Relaxed crystal structures

Li2EuGeS4 (I-42m), relaxed in r2SCAN+rVV10:
{"group": "I-42m", "cell": {"a": 6.512, "c": 7.617}, "sites": [["Eu", "2b", 0, 0, 0.5], ["Ge", "2a", 0, 0, 0], ["Li", "4d", 0, 0.5, 0.25], ["S", "8i", 0.1983, 0.1983, 0.1647]]}

Li2EuSiO4 (I-42m), relaxed in r2SCAN+rVV10:
{"group": "I-42m", "cell": {"a": 5.134, "c": 6.627}, "sites": [["Eu", "2b", 0, 0, 0.5], ["Si", "2a", 0, 0, 0], ["Li", "4d", 0, 0.5, 0.25], ["O", "8i", 0.184, 0.184, 0.1441]]}

EuSO4 (I-42m), relaxed in r2SCAN+rVV10:
{"group": "I-42m", "cell": {"a": 5.089, "c": 6.447}, "sites": [["Eu", "2b", 0, 0, 0.5], ["S", "2a", 0, 0, 0], ["O", "8i", 0.1665, 0.1665, 0.1355]]}

EuBeSiO4 (I-4), relaxed in r2SCAN+rVV10:
{"group": "I-4", "cell": {"a": 5.005, "c": 6.875}, "sites": [["Eu", "2b", 0, 0, 0.5], ["Si", "2a", 0, 0, 0], ["Be", "2c", 0, 0.5, 0.25], ["O", "8g", 0.1151, 0.2426, 0.1335]]}

EuHfO3 (Pm-3m), relaxed in r2SCAN+rVV10:
{"group": "Pm-3m", "cell": {"a": 4.101}, "sites": [["Eu", "1a", 0, 0, 0], ["Hf", "1b", 0.5, 0.5, 0.5], ["O", "3c", 0, 0.5, 0.5]]}

LiEuH3 (Pm-3m), relaxed in r2SCAN+rVV10:
{"group": "Pm-3m", "cell": {"a": 3.701}, "sites": [["Eu", "1a", 0, 0, 0], ["Li", "1b", 0.5, 0.5, 0.5], ["H", "3c", 0, 0.5, 0.5]]}
